Relaxed crystal structures

Mo3Sb7 (Im-3m), no spin, relaxed in r2SCAN+rVV10:
{"group": "Im-3m", "cell": {"a": 9.585}, "sites": [["Mo", "12e", 0.342, 0, 0], ["Sb", "12d", 0.25, 0, 0.5], ["Sb", "16f", 0.1609, 0.1609, 0.1609]]}

MoAs2 (C2/m), no spin, relaxed in r2SCAN+rVV10:
{"group": "C2/m", "cell": {"a": 9.049, "b": 3.311, "c": 7.722, "beta": 119.35}, "sites": [["Mo", "4i", 0.1543, 0, 0.2022], ["As", "4i", 0.1451, 0, 0.5311], ["As", "4i", 0.4028, 0, 0.1051]]}

V3S4 (P63/m), no spin, relaxed in r2SCAN+rVV10:
{"group": "P6_3/m", "cell": {"a": 9.038, "c": 3.226}, "sites": [["V", "6h", 0.4882, 0.1154, 0.25], ["S", "6h", 0.3451, 0.2925, 0.25], ["S", "2c", "1/3", "2/3", 0.25]]}
